Relaxed structures from a DFT study of SiH2(NEt2)2 adsorbed on bare NiSi(010), in the setting Pnma, whose b is the shortest axis

They can include metastable forms and reference structures, such as a clean host or a free molecule. Learned potentials proposed many of the starting structures, and made any amorphous part.

A slab (C8H22N2Ni80Si81), relaxed in rev-vdW-DF2 with the first 64 atoms held:
193
Lattice="15.1925 0 0 -1.3054 15.1363 0 0 0 31.279" pbc="T T F"
Si 0.968 0.356 5.045
Si 8.564 0.356 5.045
Si 4.069 0.995 5.045
Si 11.666 0.995 5.045
Ni 6.34 1.21 5.045
Ni 13.935 1.21 5.045
Ni 0.987 2.635 5.045
Ni 8.583 2.635 5.045
Si 4.44 4.14 5.045
Si 12.036 4.14 5.045
Si -0.054 4.779 5.045
Si 7.541 4.779 5.045
Ni 2.215 4.993 5.045
Ni 9.812 4.993 5.045
Ni 4.459 6.42 5.045
Ni 12.055 6.42 5.045
Si 0.315 7.924 5.045
Si 7.912 7.924 5.045
Si 3.417 8.563 5.045
Si 11.013 8.563 5.045
Ni 5.687 8.777 5.045
Ni 13.284 8.777 5.045
Ni 0.334 10.204 5.045
Ni 7.93 10.204 5.045
Si 3.787 11.708 5.045
Si 11.383 11.708 5.045
Si -0.707 12.347 5.045
Si 6.888 12.347 5.045
Ni 1.562 12.562 5.045
Ni 9.159 12.562 5.045
Ni 3.806 13.988 5.045
Ni 11.402 13.988 5.045
Ni 2.485 1.148 6.734
Ni 10.081 1.148 6.734
Ni 4.728 2.574 6.734
Ni 12.325 2.574 6.734
Si 6.998 2.789 6.734
Si 14.594 2.789 6.734
Si 2.504 3.429 6.734
Si 10.1 3.429 6.734
Ni 5.957 4.932 6.734
Ni 13.553 4.932 6.734
Ni 0.604 6.359 6.734
Ni 8.2 6.359 6.734
Si 2.874 6.574 6.734
Si 10.47 6.574 6.734
Si 5.975 7.212 6.734
Si 13.572 7.212 6.734
Ni 1.832 8.717 6.734
Ni 9.428 8.717 6.734
Ni 4.076 10.143 6.734
Ni 11.672 10.143 6.734
Si 6.346 10.357 6.734
Si 13.942 10.357 6.734
Si 1.851 10.996 6.734
Si 9.447 10.996 6.734
Ni 5.304 12.5 6.734
Ni 12.9 12.5 6.734
Ni -0.048 13.926 6.734
Ni 7.547 13.926 6.734
Si 2.221 14.141 6.734
Si 9.818 14.141 6.734
Si 5.323 14.781 6.734
Si 12.919 14.781 6.734
Si 8.444 0.464 8.268
Si 11.812 0.928 8.282
Si 11.94 4.216 8.301
Si 0.063 4.682 8.284
Si 0.214 8.037 8.277
Si 3.531 8.476 8.285
Si 3.694 11.808 8.289
Si 6.998 12.255 8.284
Ni 6.285 1.287 8.441
Ni 1.065 2.59 8.434
Ni 8.528 2.728 8.415
Ni 2.303 4.946 8.438
Ni 9.771 5.06 8.433
Ni 4.534 6.379 8.437
Ni 12.001 6.497 8.415
Ni 5.778 8.734 8.426
Ni 13.231 8.856 8.427
Ni 8.007 10.164 8.439
Ni 0.282 10.295 8.43
Ni 9.245 12.523 8.419
Ni 1.518 12.635 8.442
Ni 3.76 14.069 8.415
Si 1.078 0.31 8.494
Si 4.01 1.083 8.499
Ni 14.054 1.172 8.463
Si 4.533 4.098 8.49
Si 7.495 4.873 8.491
Si 8.009 7.881 8.495
Si 10.96 8.65 8.49
Si 11.475 11.676 8.489
Si -0.759 12.444 8.494
Ni 11.486 13.962 8.453
Ni 10.086 1.15 9.686
Ni 13.563 4.931 9.726
Ni 7.525 13.949 9.745
Ni 12.323 2.58 9.843
Ni 0.587 6.385 9.752
Ni 1.848 8.7 9.763
Ni 4.066 10.153 9.77
Ni 5.324 12.485 9.765
Si 14.565 2.849 10.036
Si 10.143 3.401 10.004
Si 2.835 6.624 9.999
Si 13.613 7.19 9.984
Si 6.311 10.409 10.003
Si 1.917 10.955 9.993
Si 9.755 14.207 9.975
Si 5.372 14.744 9.994
Si 7.041 2.721 10.246
Si 10.514 6.511 10.239
Si 5.917 7.237 10.241
Si 13.952 10.284 10.231
Si 9.371 11.031 10.244
Si 2.291 14.067 10.246
Ni 4.723 2.64 10.312
Si 2.385 3.427 10.261
Ni 6.031 4.929 10.315
Ni 8.203 6.427 10.319
Ni 9.504 8.72 10.319
Ni 11.653 10.222 10.312
Ni 12.959 12.524 10.316
Ni -0.02 13.978 10.32
Si 12.888 14.863 10.311
Ni 2.576 1.138 10.365
Ni 8.925 2.367 11.637
Si -0.389 5.061 11.646
Ni 1.947 5.26 11.602
Ni 12.397 6.184 11.643
Ni 5.428 9.072 11.635
Ni 0.643 9.967 11.616
Ni 8.879 12.879 11.628
Ni 4.145 13.741 11.644
Si 8.755 0.023 11.722
Ni 6.652 1.027 11.694
Si 11.251 1.162 11.659
Si 12.192 3.879 11.731
Si 4.17 4.448 11.717
Ni 10.084 4.836 11.695
Ni 4.268 6.683 11.684
Si 0.497 7.64 11.707
Si 7.644 8.245 11.748
Ni 13.565 8.605 11.694
Si 3.111 8.717 11.707
Ni 7.73 10.486 11.7
Si 3.995 11.398 11.725
Si -0.352 12.08 11.693
Si 11.102 12.05 11.74
Ni 1.87 12.376 11.688
Si 6.561 12.513 11.729
Ni 11.184 14.296 11.653
Si 0.818 0.604 11.783
Si 4.438 0.761 11.762
Si 7.874 4.528 11.763
Si 11.347 8.325 11.759
Ni 13.556 1.66 11.886
Ni 0.694 2.923 11.864
H 1.163 2.886 13.416
H 13.437 1.339 13.462
H 12.811 14.337 13.521
H 1.612 13.902 13.629
N 0.64 0.4 13.74
Si 14.901 2.086 13.704
H -0.922 13.443 13.932
H 2.536 1.27 14.028
C 13.705 14.36 14.168
H 0.844 5.156 14.442
C 1.927 0.494 14.518
C 1.412 14.336 14.624
H 12.345 4.52 14.914
H 2.388 14.551 15.082
H 12.616 2.022 15.242
N 14.537 2.845 15.193
H 0.91 13.575 15.237
H 1.675 0.866 15.526
C 0.475 5.1 15.477
H -0.482 5.635 15.522
C 13.287 14.375 15.631
C 13.214 2.743 15.821
H 1.332 3.162 15.843
H 12.662 13.491 15.823
H 14 0.131 15.877
C 0.344 3.645 15.929
C 12.444 4.059 15.909
H 1.199 5.627 16.118
H 11.434 3.87 16.302
H -1.047 14.332 16.316
H 12.934 4.778 16.58
H 13.33 2.311 16.836
H 0.077 3.599 17

A slab (C8H22N2Ni80Si81), relaxed in vdW-DF2 with the first 64 atoms held:
193
Lattice="15.6532 0 0 -1.345 15.5953 0 0 0 32.2276" pbc="T T F"
Si 0.997 0.367 5.198
Si 8.824 0.367 5.198
Si 4.193 1.025 5.198
Si 12.02 1.025 5.198
Ni 6.532 1.247 5.198
Ni 14.358 1.247 5.198
Ni 1.017 2.715 5.198
Ni 8.843 2.715 5.198
Si 4.574 4.266 5.198
Si 12.401 4.266 5.198
Si -0.056 4.923 5.198
Si 7.77 4.923 5.198
Ni 2.282 5.145 5.198
Ni 10.109 5.145 5.198
Ni 4.594 6.615 5.198
Ni 12.42 6.615 5.198
Si 0.324 8.164 5.198
Si 8.151 8.164 5.198
Si 3.52 8.823 5.198
Si 11.347 8.823 5.198
Ni 5.859 9.043 5.198
Ni 13.686 9.043 5.198
Ni 0.344 10.514 5.198
Ni 8.17 10.514 5.198
Si 3.902 12.063 5.198
Si 11.729 12.063 5.198
Si -0.729 12.722 5.198
Si 7.097 12.722 5.198
Ni 1.609 12.943 5.198
Ni 9.436 12.943 5.198
Ni 3.921 14.412 5.198
Ni 11.748 14.412 5.198
Ni 2.56 1.183 6.938
Ni 10.387 1.183 6.938
Ni 4.872 2.652 6.938
Ni 12.699 2.652 6.938
Si 7.211 2.873 6.938
Si 15.037 2.873 6.938
Si 2.58 3.533 6.938
Si 10.406 3.533 6.938
Ni 6.138 5.082 6.938
Ni 13.964 5.082 6.938
Ni 0.623 6.552 6.938
Ni 8.449 6.552 6.938
Si 2.961 6.773 6.938
Si 10.788 6.773 6.938
Si 6.157 7.431 6.938
Si 13.984 7.431 6.938
Ni 1.888 8.981 6.938
Ni 9.714 8.981 6.938
Ni 4.2 10.45 6.938
Ni 12.026 10.45 6.938
Si 6.538 10.672 6.938
Si 14.365 10.672 6.938
Si 1.908 11.33 6.938
Si 9.734 11.33 6.938
Ni 5.465 12.88 6.938
Ni 13.291 12.88 6.938
Ni -0.05 14.349 6.938
Ni 7.776 14.349 6.938
Si 2.288 14.57 6.938
Si 10.115 14.57 6.938
Si 5.484 15.229 6.938
Si 13.311 15.229 6.938
Si 8.808 0.406 8.627
Si 12.1 1.048 8.627
Si 12.394 4.3 8.641
Si -0.006 4.904 8.628
Si 0.321 8.232 8.607
Si 8.167 8.203 8.647
Si 3.573 8.825 8.632
Si 11.379 8.839 8.644
Ni 13.696 9.037 8.645
Si 3.914 12.111 8.64
Si 11.745 12.108 8.647
Si 7.146 12.726 8.632
Si 1.04 0.39 8.686
Si 4.198 1.053 8.686
Ni 6.533 1.225 8.666
Ni 14.414 1.214 8.698
Ni 0.997 2.714 8.665
Ni 8.806 2.737 8.655
Si 4.585 4.296 8.651
Si 7.802 4.942 8.651
Ni 2.306 5.105 8.674
Ni 10.123 5.125 8.658
Ni 4.576 6.623 8.656
Ni 12.386 6.637 8.656
Ni 5.888 9.014 8.663
Ni 0.315 10.547 8.665
Ni 8.152 10.527 8.66
Si -0.691 12.762 8.661
Ni 1.629 12.922 8.672
Ni 9.462 12.917 8.655
Ni 3.884 14.438 8.666
Ni 11.735 14.439 8.671
Ni 10.432 1.179 10.273
Ni 14 5.087 10.302
Ni 0.612 6.621 10.278
Si 13.999 7.396 10.35
Ni 4.201 10.493 10.341
Ni 4.84 2.716 10.415
Ni 12.684 2.704 10.411
Si 7.159 2.886 10.397
Si 14.998 2.902 10.417
Si 2.525 3.464 10.441
Si 10.414 3.489 10.369
Ni 6.191 5.066 10.395
Ni 8.429 6.614 10.386
Si 2.923 6.786 10.367
Si 10.739 6.792 10.391
Si 6.172 7.383 10.401
Ni 1.954 8.95 10.351
Ni 9.777 8.972 10.389
Ni 12.003 10.513 10.383
Si 6.503 10.68 10.382
Si 14.305 10.666 10.391
Si 1.953 11.256 10.365
Si 9.748 11.287 10.399
Ni 5.538 12.86 10.355
Ni 13.351 12.879 10.402
Ni 7.758 14.402 10.36
Si 2.261 14.567 10.415
Si 10.048 14.578 10.355
Si 5.521 15.179 10.37
Ni 2.62 1.162 10.532
Ni -0.059 14.404 10.489
Si 13.33 15.219 10.473
Ni 6.647 1.224 11.923
Ni 8.854 2.742 11.911
Ni 10.133 5.145 11.904
Ni 2.264 5.174 11.889
Ni 12.433 6.649 11.905
Ni 4.575 6.666 11.921
Ni 13.729 9.011 11.915
Ni 5.884 9.052 11.92
Ni 0.369 10.473 11.881
Ni 8.161 10.55 11.926
Ni 1.69 12.888 11.899
Ni 9.456 12.953 11.917
Ni 3.971 14.412 11.902
Ni 11.701 14.456 11.894
Si 12.02 0.938 12.019
Si 12.31 4.368 12.028
Si -0.039 5.039 12.014
Si -0.574 12.562 11.988
Si 8.836 0.437 12.078
Si 0.94 0.468 12.107
Si 4.401 0.95 12.064
Ni 14.361 1.298 12.076
Si 4.468 4.388 12.059
Si 7.864 4.856 12.08
Si 0.249 8.177 12.058
Si 8.072 8.258 12.073
Si 3.6 8.776 12.063
Si 11.45 8.762 12.073
Si 3.871 12.109 12.063
Si 11.644 12.163 12.07
Si 7.18 12.656 12.069
Ni 0.878 2.842 12.169
H 1.459 2.763 13.681
H 14.214 1.535 13.907
Si 0.012 2.047 14.139
H 13.391 14.801 14.13
N 0.869 0.334 14.224
H 1.754 14.187 14.155
H 2.817 1.127 14.47
H -0.835 13.85 14.488
C 14.306 14.785 14.721
H 12.856 3.796 14.889
C 2.19 0.399 14.989
C 1.599 14.666 15.124
H 0.487 5.642 15.229
H 2.586 14.868 15.547
N -0.18 2.942 15.603
H 1.838 3.532 15.624
H 1.091 13.958 15.78
C 13.16 3.983 15.921
H 1.977 0.807 15.982
H 13.549 5 15.976
C 0.931 3.736 16.197
C 0.706 5.261 16.229
C 13.952 14.828 16.217
H 13.738 1.949 16.305
C 14.198 2.939 16.376
H 13.3 13.979 16.436
H 14.76 0.143 16.484
H 12.268 3.919 16.55
H 1.612 5.753 16.593
H -0.114 5.538 16.893
H -0.824 14.747 16.86
H 1.114 3.371 17.217
H 14.448 3.088 17.433
